Relaxed structures from a DFT study of Co on Ru's site at the basal ⟨a⟩ edge dislocation in Ru (P63/mmc)

They can include metastable forms and reference structures, such as a clean host or a free molecule. Learned potentials proposed many of the starting structures, and made any amorphous part.

The defect in the dipole's cell (CoRu743), relaxed in PBEsol with the first 496 atoms held:
744
Lattice="41.8698 0 0 0.0729 25.5336 2.3305 0 0 9.3219" pbc="T T T"
Ru 9.901 5.577 0.554
Ru 4.471 1.298 0.74
Ru 15.733 1.311 0.733
Ru 7.262 1.406 0.698
Ru 10.095 1.443 0.69
Ru 12.938 1.419 0.696
Ru 4.173 5.471 0.749
Ru 16.022 5.474 0.738
Ru 7.103 5.578 0.681
Ru 13.245 5.621 0.669
Ru 35.215 0.752 0.82
Ru 37.989 0.869 0.803
Ru 21.319 1.009 0.784
Ru 40.768 1.008 0.784
Ru 1.676 1.15 0.764
Ru 18.534 1.159 0.763
Ru 29.698 4.915 0.788
Ru 32.416 4.92 0.789
Ru 26.981 4.971 0.786
Ru 35.134 4.976 0.785
Ru 24.264 5.072 0.781
Ru 37.849 5.077 0.781
Ru 21.541 5.201 0.775
Ru 40.57 5.202 0.775
Ru 1.43 5.335 0.768
Ru 18.815 5.339 0.767
Ru 8.628 3.496 1.405
Ru 11.547 3.532 1.365
Ru 0.19 3.17 1.537
Ru 20.036 3.173 1.536
Ru 2.963 3.311 1.514
Ru 17.249 3.324 1.504
Ru 5.788 3.47 1.456
Ru 14.428 3.473 1.461
Ru 31.063 7.032 1.546
Ru 25.691 7.139 1.548
Ru 33.751 7.065 1.547
Ru 36.436 7.144 1.549
Ru 38.963 11.541 1.546
Ru 28.304 2.821 1.577
Ru 31.051 2.791 1.58
Ru 33.801 2.825 1.576
Ru 25.554 2.906 1.566
Ru 36.548 2.911 1.566
Ru 22.799 3.031 1.552
Ru 39.3 3.033 1.553
Ru 23.013 7.254 1.551
Ru 39.115 7.257 1.551
Ru 20.35 7.39 1.56
Ru 41.782 7.389 1.557
Ru 2.553 7.53 1.575
Ru 17.712 7.539 1.58
Ru 5.15 7.698 1.622
Ru 15.136 7.723 1.636
Ru 41.578 11.687 1.561
Ru 2.316 11.837 1.58
Ru 17.971 11.848 1.583
Ru 4.92 11.984 1.602
Ru 15.368 11.998 1.605
Ru 7.533 12.089 1.621
Ru 10.146 12.115 1.636
Ru 12.755 12.094 1.623
Ru 41.43 16 1.55
Ru 2.19 16.139 1.56
Ru 4.835 16.262 1.568
Ru 7.493 16.35 1.574
Ru 15.468 16.273 1.569
Ru 10.153 16.38 1.577
Ru 12.812 16.356 1.575
Ru 7.663 7.888 1.708
Ru 12.62 7.874 1.74
Ru 10.159 7.818 1.769
Ru 11.422 5.6 2.842
Ru 8.68 5.588 2.918
Ru 8.665 1.425 3.028
Ru 11.523 1.447 3.008
Ru 14.332 1.374 3.049
Ru 5.598 5.536 3.048
Ru 36.601 0.806 3.144
Ru 39.378 0.937 3.123
Ru 0.287 1.079 3.105
Ru 19.927 1.083 3.104
Ru 3.072 1.224 3.084
Ru 17.135 1.235 3.081
Ru 5.876 1.366 3.051
Ru 28.34 4.937 3.118
Ru 31.057 4.91 3.119
Ru 33.775 4.941 3.117
Ru 25.622 5.018 3.114
Ru 36.492 5.023 3.114
Ru 22.904 5.135 3.109
Ru 39.209 5.138 3.109
Ru 0.062 5.268 3.103
Ru 20.179 5.269 3.102
Ru 2.804 5.402 3.094
Ru 17.424 5.408 3.087
Ru 14.637 5.551 3.055
Ru 36.386 9.271 3.089
Ru 39.031 9.393 3.096
Ru 20.483 9.535 3.108
Ru 41.662 9.532 3.106
Ru 2.405 9.682 3.123
Ru 17.877 9.694 3.126
Ru 38.906 13.695 3.076
Ru 41.514 13.845 3.095
Ru 2.259 13.991 3.11
Ru 18.035 14.002 3.112
Ru 4.883 14.128 3.126
Ru 15.413 14.139 3.127
Ru 7.516 14.218 3.138
Ru 12.781 14.225 3.141
Ru 10.149 14.255 3.145
Ru 41.309 18.143 3.099
Ru 2.106 18.274 3.105
Ru 4.784 18.389 3.108
Ru 15.529 18.399 3.109
Ru 7.47 18.469 3.11
Ru 10.157 18.503 3.111
Ru 12.845 18.476 3.11
Ru 38.25 22.219 3.148
Ru 41.029 22.362 3.119
Ru 1.918 22.499 3.104
Ru 18.419 22.509 3.104
Ru 4.67 22.621 3.091
Ru 15.664 22.633 3.09
Ru 7.418 22.709 3.08
Ru 10.166 22.745 3.076
Ru 12.916 22.717 3.08
Ru 4.992 9.849 3.151
Ru 15.295 9.866 3.158
Ru 7.577 9.971 3.202
Ru 10.145 9.992 3.228
Ru 12.716 9.982 3.209
Ru 10.095 3.496 3.707
Ru 12.965 3.523 3.729
Ru 4.374 3.387 3.818
Ru 15.847 3.402 3.819
Ru 7.219 3.535 3.766
Ru 6.004 24.78 3.836
Ru 14.339 24.794 3.835
Ru 8.776 24.852 3.818
Ru 11.563 24.857 3.816
Ru 29.679 2.797 3.911
Ru 32.426 2.8 3.909
Ru 26.929 2.857 3.902
Ru 35.174 2.863 3.902
Ru 24.178 2.965 3.89
Ru 37.924 2.969 3.89
Ru 21.42 3.101 3.875
Ru 40.679 3.101 3.876
Ru 1.574 3.241 3.858
Ru 18.645 3.248 3.851
Ru 32.407 7.041 3.877
Ru 35.094 7.098 3.878
Ru 24.351 7.192 3.88
Ru 37.776 7.198 3.88
Ru 21.679 7.32 3.885
Ru 40.451 7.322 3.884
Ru 1.236 7.458 3.894
Ru 19.028 7.463 3.896
Ru 3.858 7.61 3.922
Ru 16.419 7.627 3.931
Ru 37.652 11.47 3.869
Ru 40.271 11.614 3.884
Ru 1.012 11.762 3.901
Ru 19.273 11.769 3.903
Ru 3.618 11.914 3.922
Ru 16.671 11.926 3.925
Ru 6.225 12.043 3.942
Ru 14.065 12.057 3.946
Ru 40.121 15.926 3.873
Ru 0.873 16.07 3.886
Ru 3.511 16.205 3.895
Ru 16.792 16.215 3.895
Ru 6.163 16.311 3.901
Ru 14.141 16.321 3.902
Ru 8.823 16.374 3.906
Ru 11.482 16.376 3.906
Ru 39.795 20.197 3.889
Ru 0.649 20.329 3.881
Ru 3.369 20.455 3.876
Ru 16.955 20.466 3.876
Ru 6.086 20.557 3.871
Ru 8.803 20.618 3.868
Ru 11.521 20.618 3.868
Ru 14.239 20.567 3.871
Ru 39.541 24.381 3.892
Ru 0.451 24.524 3.873
Ru 19.899 24.53 3.872
Ru 3.228 24.663 3.855
Ru 17.116 24.674 3.852
Ru 6.408 7.809 3.983
Ru 13.884 7.835 4.021
Ru 8.841 12.116 3.961
Ru 11.449 12.112 3.962
Ru 8.9 7.882 4.086
Ru 11.399 7.853 4.086
Ru 10.269 5.571 5.209
Ru 13.051 5.58 5.301
Ru 21.319 1.009 5.445
Ru 40.768 1.008 5.445
Ru 1.677 1.151 5.426
Ru 18.533 1.158 5.423
Ru 4.471 1.296 5.399
Ru 15.732 1.314 5.398
Ru 7.263 1.408 5.362
Ru 10.099 1.441 5.35
Ru 12.938 1.415 5.354
Ru 29.699 4.918 5.45
Ru 32.417 4.917 5.449
Ru 26.981 4.971 5.446
Ru 35.133 4.976 5.447
Ru 24.264 5.072 5.442
Ru 37.85 5.078 5.442
Ru 21.542 5.2 5.436
Ru 40.57 5.203 5.437
Ru 1.424 5.335 5.429
Ru 18.805 5.34 5.428
Ru 4.2 5.466 5.408
Ru 16.055 5.485 5.403
Ru 6.974 5.611 5.356
Ru 37.711 9.328 5.423
Ru 40.349 9.462 5.431
Ru 1.101 9.605 5.444
Ru 19.177 9.613 5.447
Ru 40.21 13.77 5.416
Ru 0.951 13.918 5.433
Ru 3.57 14.062 5.449
Ru 39.986 18.074 5.423
Ru 0.77 18.21 5.434
Ru 3.444 18.335 5.437
Ru 16.87 18.346 5.438
Ru 6.126 18.435 5.439
Ru 14.188 18.442 5.44
Ru 8.813 18.493 5.441
Ru 11.502 18.498 5.441
Ru 0.54 22.431 5.442
Ru 3.295 22.563 5.428
Ru 17.041 22.574 5.428
Ru 6.044 22.671 5.416
Ru 8.793 22.734 5.408
Ru 11.54 22.739 5.406
Ru 14.29 22.681 5.415
Ru 35.215 0.753 5.481
Ru 37.99 0.869 5.463
Ru 3.703 9.761 5.466
Ru 16.585 9.782 5.469
Ru 6.28 9.925 5.505
Ru 14.003 9.938 5.516
Ru 16.725 14.076 5.45
Ru 6.198 14.183 5.463
Ru 8.833 14.246 5.474
Ru 14.098 14.19 5.466
Ru 11.465 14.251 5.474
Ru 39.644 22.291 5.46
Ru 8.864 9.995 5.552
Ru 11.425 9.997 5.553
Ru 8.654 3.524 6.037
Ru 5.778 3.46 6.131
Ru 11.563 3.492 6.06
Ru 14.411 3.491 6.104
Ru 10.173 24.868 6.145
Ru 28.303 2.821 6.237
Ru 31.052 2.791 6.241
Ru 33.8 2.825 6.238
Ru 25.555 2.905 6.227
Ru 36.549 2.911 6.227
Ru 22.8 3.03 6.213
Ru 39.301 3.033 6.214
Ru 0.189 3.17 6.199
Ru 20.034 3.174 6.195
Ru 2.968 3.313 6.171
Ru 17.253 3.323 6.17
Ru 31.063 7.032 6.207
Ru 25.691 7.139 6.209
Ru 33.75 7.065 6.208
Ru 36.436 7.144 6.209
Ru 23.013 7.254 6.212
Ru 39.115 7.258 6.212
Ru 20.35 7.39 6.219
Ru 41.782 7.389 6.219
Ru 2.556 7.528 6.234
Ru 17.717 7.541 6.242
Ru 38.963 11.541 6.207
Ru 41.578 11.687 6.222
Ru 2.316 11.837 6.241
Ru 17.971 11.849 6.244
Ru 41.43 15.999 6.211
Ru 2.19 16.139 6.221
Ru 4.835 16.262 6.229
Ru 7.493 16.349 6.235
Ru 15.468 16.273 6.23
Ru 10.152 16.38 6.238
Ru 12.812 16.356 6.235
Ru 41.158 20.264 6.215
Ru 2.01 20.394 6.209
Ru 18.316 20.404 6.209
Ru 4.727 20.509 6.204
Ru 15.597 20.52 6.204
Ru 7.445 20.594 6.2
Ru 10.162 20.626 6.198
Ru 12.879 20.6 6.2
Ru 38.146 24.308 6.234
Ru 40.931 24.453 6.213
Ru 1.84 24.595 6.194
Ru 18.507 24.604 6.193
Ru 4.617 24.726 6.174
Ru 15.727 24.736 6.174
Ru 7.388 24.823 6.159
Ru 12.949 24.831 6.153
Ru 5.148 7.696 6.282
Ru 15.139 7.734 6.302
Ru 4.92 11.984 6.263
Ru 15.369 11.998 6.266
Ru 7.533 12.088 6.28
Ru 10.145 12.115 6.297
Ru 12.755 12.094 6.286
Ru 10.139 7.82 6.431
Ru 7.669 7.877 6.381
Ru 12.633 7.89 6.387
Ru 8.727 5.606 7.514
Ru 11.46 5.591 7.553
Ru 3.073 1.223 7.745
Ru 17.135 1.237 7.741
Ru 5.872 1.363 7.715
Ru 8.673 1.441 7.674
Ru 11.529 1.432 7.689
Ru 14.325 1.382 7.705
Ru 5.578 5.539 7.727
Ru 14.614 5.551 7.693
Ru 38.906 13.695 7.737
Ru 7.418 22.709 7.742
Ru 10.167 22.744 7.737
Ru 12.915 22.716 7.74
Ru 36.601 0.808 7.803
Ru 39.378 0.937 7.785
Ru 0.286 1.079 7.766
Ru 19.926 1.083 7.765
Ru 28.34 4.937 7.779
Ru 31.057 4.91 7.78
Ru 33.775 4.941 7.779
Ru 25.622 5.018 7.775
Ru 36.492 5.023 7.775
Ru 22.904 5.135 7.77
Ru 39.209 5.138 7.77
Ru 0.06 5.268 7.764
Ru 20.178 5.269 7.763
Ru 2.807 5.401 7.752
Ru 17.427 5.41 7.752
Ru 36.386 9.271 7.75
Ru 39.031 9.393 7.757
Ru 20.483 9.535 7.768
Ru 41.662 9.532 7.768
Ru 2.405 9.682 7.783
Ru 17.878 9.694 7.788
Ru 4.992 9.846 7.812
Ru 15.296 9.871 7.82
Ru 41.515 13.844 7.756
Ru 2.259 13.991 7.771
Ru 18.035 14.002 7.772
Ru 4.883 14.127 7.786
Ru 15.413 14.14 7.789
Ru 7.516 14.219 7.8
Ru 12.781 14.225 7.801
Ru 10.149 14.255 7.806
Ru 41.309 18.143 7.761
Ru 2.105 18.275 7.767
Ru 4.785 18.389 7.769
Ru 15.53 18.399 7.77
Ru 7.469 18.47 7.771
Ru 10.158 18.503 7.772
Ru 12.845 18.476 7.771
Ru 38.255 22.221 7.804
Ru 41.028 22.362 7.781
Ru 1.919 22.499 7.765
Ru 18.419 22.508 7.765
Ru 4.671 22.622 7.751
Ru 15.664 22.633 7.752
Ru 7.572 9.978 7.861
Ru 10.147 9.992 7.889
Ru 12.711 9.979 7.872
Ru 7.233 3.523 8.403
Ru 10.09 3.501 8.373
Ru 12.978 3.547 8.415
Ru 21.419 3.101 8.536
Ru 40.678 3.101 8.538
Ru 1.576 3.241 8.517
Ru 18.647 3.249 8.515
Ru 4.365 3.387 8.488
Ru 15.836 3.402 8.469
Ru 32.407 7.04 8.538
Ru 35.094 7.1 8.539
Ru 24.351 7.193 8.541
Ru 37.776 7.197 8.541
Ru 21.679 7.32 8.545
Ru 40.451 7.322 8.545
Ru 37.652 11.469 8.53
Ru 40.271 11.614 8.545
Ru 40.12 15.926 8.534
Ru 0.873 16.071 8.547
Ru 39.789 20.197 8.549
Ru 0.649 20.33 8.542
Ru 3.37 20.455 8.537
Ru 16.956 20.466 8.537
Ru 6.086 20.557 8.532
Ru 8.803 20.615 8.529
Ru 11.521 20.622 8.529
Ru 14.238 20.566 8.532
Ru 0.45 24.524 8.534
Ru 19.899 24.531 8.533
Ru 3.229 24.663 8.515
Ru 17.116 24.675 8.513
Ru 6.003 24.781 8.498
Ru 8.778 24.85 8.479
Ru 14.338 24.793 8.495
Ru 11.565 24.858 8.479
Ru 29.678 2.797 8.571
Ru 32.425 2.8 8.572
Ru 26.929 2.857 8.563
Ru 35.175 2.863 8.563
Ru 24.178 2.964 8.551
Ru 37.923 2.969 8.551
Ru 1.237 7.458 8.554
Ru 19.03 7.463 8.559
Ru 3.858 7.607 8.583
Ru 16.42 7.631 8.595
Ru 1.012 11.762 8.562
Ru 19.273 11.769 8.564
Ru 3.618 11.912 8.583
Ru 16.671 11.928 8.587
Ru 6.224 12.047 8.604
Ru 8.841 12.112 8.62
Ru 11.449 12.118 8.625
Ru 14.064 12.053 8.607
Ru 3.511 16.204 8.556
Ru 16.792 16.216 8.557
Ru 6.163 16.312 8.562
Ru 14.141 16.32 8.564
Ru 8.823 16.373 8.567
Ru 11.483 16.377 8.567
Ru 39.541 24.382 8.554
Ru 6.411 7.811 8.66
Ru 13.888 7.837 8.66
Ru 8.905 7.877 8.739
Ru 11.405 7.865 8.753
Ru 37.71 9.328 10.084
Ru 40.349 9.461 10.092
Ru 1.102 9.605 10.105
Ru 19.177 9.613 10.107
Ru 3.701 9.763 10.126
Ru 16.581 9.779 10.133
Ru 40.21 13.77 10.077
Ru 0.951 13.918 10.094
Ru 3.57 14.063 10.11
Ru 16.725 14.075 10.112
Ru 6.198 14.181 10.124
Ru 8.833 14.248 10.134
Ru 11.465 14.249 10.136
Ru 14.098 14.192 10.126
Ru 39.985 18.074 10.086
Ru 0.77 18.21 10.094
Ru 3.444 18.335 10.098
Ru 16.87 18.346 10.099
Ru 6.126 18.434 10.101
Ru 14.188 18.444 10.101
Ru 8.813 18.495 10.102
Ru 11.502 18.497 10.102
Ru 39.642 22.291 10.123
Ru 0.54 22.431 10.102
Ru 3.295 22.563 10.089
Ru 17.041 22.575 10.089
Ru 6.044 22.671 10.077
Ru 8.793 22.735 10.068
Ru 11.541 22.739 10.069
Ru 14.289 22.68 10.076
Ru 6.283 9.923 10.167
Ru 14.004 9.938 10.177
Ru 8.863 10.001 10.21
Ru 11.424 9.991 10.218
Ru 4.617 24.724 10.837
Ru 15.725 24.739 10.833
Ru 7.392 24.823 10.816
Ru 12.953 24.833 10.817
Ru 10.167 24.869 10.807
Ru 41.159 20.264 10.876
Ru 2.01 20.394 10.87
Ru 18.316 20.404 10.87
Ru 4.728 20.509 10.865
Ru 15.597 20.52 10.865
Ru 7.445 20.593 10.861
Ru 10.162 20.626 10.859
Ru 12.88 20.6 10.861
Ru 38.145 24.309 10.896
Ru 40.932 24.453 10.874
Ru 1.84 24.595 10.855
Ru 18.506 24.604 10.854
Ru 26.88 0.745 0.821
Ru 29.653 0.676 0.837
Ru 32.439 0.681 0.837
Ru 24.103 0.864 0.803
Ru 31.074 15.54 1.432
Ru 28.375 7.06 1.547
Ru 28.44 11.312 1.519
Ru 31.072 11.284 1.514
Ru 33.706 11.315 1.52
Ru 25.81 11.405 1.532
Ru 36.338 11.407 1.532
Ru 23.188 11.541 1.548
Ru 28.517 15.567 1.476
Ru 33.647 15.556 1.46
Ru 25.936 15.68 1.509
Ru 36.227 15.688 1.507
Ru 23.353 15.85 1.537
Ru 38.816 15.85 1.535
Ru 20.576 11.692 1.564
Ru 20.743 16.005 1.552
Ru 18.114 16.15 1.562
Ru 31.035 17.693 2.896
Ru 33.526 17.663 2.932
Ru 28.466 13.44 3.038
Ru 31.074 13.416 3.028
Ru 33.687 13.447 3.04
Co 28.588 17.589 2.96
Ru 26.147 17.83 3.023
Ru 36.066 17.838 3.036
Ru 25.492 0.8 3.142
Ru 22.712 0.935 3.124
Ru 28.408 9.184 3.083
Ru 31.068 9.154 3.081
Ru 33.728 9.185 3.084
Ru 25.752 9.266 3.089
Ru 23.11 9.391 3.097
Ru 25.855 13.544 3.059
Ru 36.3 13.55 3.056
Ru 23.255 13.696 3.079
Ru 20.648 13.85 3.097
Ru 23.531 18.003 3.079
Ru 38.661 18.003 3.084
Ru 20.878 18.149 3.1
Ru 18.21 18.285 3.107
Ru 23.964 22.217 3.144
Ru 21.185 22.365 3.122
Ru 28.27 0.704 3.162
Ru 31.043 0.663 3.17
Ru 33.828 0.709 3.158
Ru 26.81 22.04 3.211
Ru 35.438 22.073 3.185
Ru 29.637 22.027 3.25
Ru 32.56 22.005 3.28
Ru 29.756 11.283 3.846
Ru 32.388 11.29 3.845
Ru 29.785 15.536 3.767
Ru 32.351 15.542 3.77
Ru 27.233 15.597 3.807
Ru 34.934 15.612 3.813
Ru 29.718 7.036 3.877
Ru 27.032 7.094 3.878
Ru 27.123 11.347 3.856
Ru 35.023 11.351 3.856
Ru 24.497 11.466 3.87
Ru 21.881 11.616 3.885
Ru 24.652 15.768 3.855
Ru 37.516 15.772 3.852
Ru 22.055 15.93 3.874
Ru 19.431 16.079 3.888
Ru 25.164 20.051 3.911
Ru 37.018 20.067 3.909
Ru 22.417 20.198 3.889
Ru 19.679 20.338 3.882
Ru 25.487 24.222 3.916
Ru 36.745 24.236 3.919
Ru 22.684 24.381 3.893
Ru 28.149 19.891 3.968
Ru 34.248 19.916 3.957
Ru 28.28 24.117 3.96
Ru 31.111 24.087 3.963
Ru 33.952 24.122 3.953
Ru 30.93 19.952 4.099
Ru 29.811 17.681 5.207
Ru 32.315 17.655 5.23
Ru 27.351 17.697 5.299
Ru 34.807 17.725 5.337
Ru 27.08 9.216 5.417
Ru 29.738 9.16 5.412
Ru 32.398 9.161 5.413
Ru 35.057 9.223 5.417
Ru 24.429 9.325 5.423
Ru 21.795 9.462 5.432
Ru 29.773 13.421 5.358
Ru 32.379 13.42 5.359
Ru 27.156 13.477 5.377
Ru 34.995 13.491 5.377
Ru 24.554 13.618 5.397
Ru 37.603 13.619 5.396
Ru 21.952 13.772 5.418
Ru 19.343 13.927 5.435
Ru 24.812 17.918 5.399
Ru 37.36 17.922 5.396
Ru 22.201 18.077 5.426
Ru 19.546 18.218 5.434
Ru 19.799 22.438 5.442
Ru 26.88 0.742 5.48
Ru 29.655 0.677 5.498
Ru 32.441 0.68 5.498
Ru 24.103 0.864 5.464
Ru 33.996 21.995 5.548
Ru 25.371 22.135 5.493
Ru 36.843 22.146 5.499
Ru 22.572 22.292 5.464
Ru 28.243 21.987 5.566
Ru 31.114 22.034 5.602
Ru 28.507 15.55 6.117
Ru 31.075 15.544 6.094
Ru 33.642 15.565 6.118
Ru 28.375 7.062 6.208
Ru 28.44 11.314 6.181
Ru 31.072 11.278 6.175
Ru 33.706 11.317 6.18
Ru 25.808 11.402 6.195
Ru 36.338 11.405 6.193
Ru 23.187 11.54 6.208
Ru 20.576 11.693 6.224
Ru 25.93 15.677 6.172
Ru 36.227 15.685 6.167
Ru 23.35 15.849 6.197
Ru 38.816 15.85 6.194
Ru 20.742 16.006 6.213
Ru 18.114 16.15 6.222
Ru 23.794 20.132 6.228
Ru 38.414 20.13 6.224
Ru 21.041 20.269 6.215
Ru 24.083 24.304 6.234
Ru 21.291 24.456 6.213
Ru 26.57 19.979 6.256
Ru 35.622 19.997 6.269
Ru 29.687 24.08 6.304
Ru 32.549 24.105 6.286
Ru 26.89 24.159 6.263
Ru 35.339 24.166 6.266
Ru 32.525 19.947 6.394
Ru 29.793 19.926 6.476
Ru 33.551 17.645 7.613
Ru 28.608 17.657 7.578
Ru 31.051 17.715 7.554
Ru 28.408 9.182 7.745
Ru 31.067 9.156 7.742
Ru 33.728 9.185 7.745
Ru 28.465 13.445 7.702
Ru 31.074 13.419 7.685
Ru 33.687 13.445 7.699
Ru 25.857 13.546 7.72
Ru 36.3 13.549 7.716
Ru 23.254 13.694 7.739
Ru 26.104 17.824 7.699
Ru 36.066 17.836 7.695
Ru 23.52 18.003 7.743
Ru 38.666 18.001 7.743
Ru 28.265 0.703 7.819
Ru 31.049 0.664 7.83
Ru 33.823 0.709 7.823
Ru 25.493 0.799 7.805
Ru 22.711 0.936 7.785
Ru 25.753 9.267 7.75
Ru 23.11 9.391 7.758
Ru 20.648 13.85 7.758
Ru 20.876 18.149 7.76
Ru 18.209 18.284 7.768
Ru 26.788 22.062 7.846
Ru 23.966 22.217 7.81
Ru 21.182 22.366 7.781
Ru 29.663 21.997 7.944
Ru 32.59 22.037 7.91
Ru 35.431 22.063 7.86
Ru 29.797 15.543 8.43
Ru 32.356 15.531 8.433
Ru 29.718 7.04 8.538
Ru 27.032 7.093 8.539
Ru 27.123 11.347 8.518
Ru 29.756 11.289 8.506
Ru 32.388 11.287 8.507
Ru 35.023 11.353 8.516
Ru 24.497 11.467 8.531
Ru 21.881 11.615 8.547
Ru 27.223 15.608 8.48
Ru 34.936 15.611 8.474
Ru 24.649 15.765 8.515
Ru 37.519 15.77 8.514
Ru 22.051 15.929 8.536
Ru 19.431 16.079 8.548
Ru 19.679 20.337 8.543
Ru 27.962 19.908 8.634
Ru 34.122 19.954 8.631
Ru 25.195 20.065 8.572
Ru 37.046 20.061 8.569
Ru 22.407 20.2 8.551
Ru 28.28 24.116 8.617
Ru 31.118 24.085 8.626
Ru 33.954 24.125 8.62
Ru 25.484 24.228 8.58
Ru 36.746 24.234 8.577
Ru 22.684 24.38 8.553
Ru 31.33 19.956 8.751
Ru 29.82 17.664 9.896
Ru 32.314 17.659 9.907
Ru 29.77 13.417 10.021
Ru 32.38 13.423 10.023
Ru 27.162 13.49 10.04
Ru 34.997 13.486 10.037
Ru 27.365 17.714 10.025
Ru 34.806 17.722 9.983
Ru 27.08 9.217 10.078
Ru 29.738 9.159 10.074
Ru 32.398 9.163 10.074
Ru 35.058 9.222 10.078
Ru 24.429 9.324 10.085
Ru 21.794 9.462 10.093
Ru 24.555 13.615 10.06
Ru 37.603 13.621 10.058
Ru 21.953 13.773 10.08
Ru 19.343 13.927 10.096
Ru 24.817 17.915 10.057
Ru 37.36 17.925 10.057
Ru 22.2 18.078 10.086
Ru 19.546 18.218 10.096
Ru 22.57 22.292 10.122
Ru 19.799 22.438 10.104
Ru 28.236 21.987 10.215
Ru 33.979 22.004 10.235
Ru 25.378 22.138 10.165
Ru 36.851 22.145 10.152
Ru 31.104 22.017 10.266
Ru 26.599 19.992 10.937
Ru 35.64 19.993 10.911
Ru 23.79 20.13 10.886
Ru 38.411 20.131 10.887
Ru 21.043 20.269 10.877
Ru 29.684 24.101 10.949
Ru 26.892 24.153 10.931
Ru 35.343 24.168 10.924
Ru 24.082 24.304 10.896
Ru 21.291 24.456 10.874
Ru 32.536 24.085 10.962
Ru 29.718 19.919 11.08
Ru 32.47 19.926 11.126
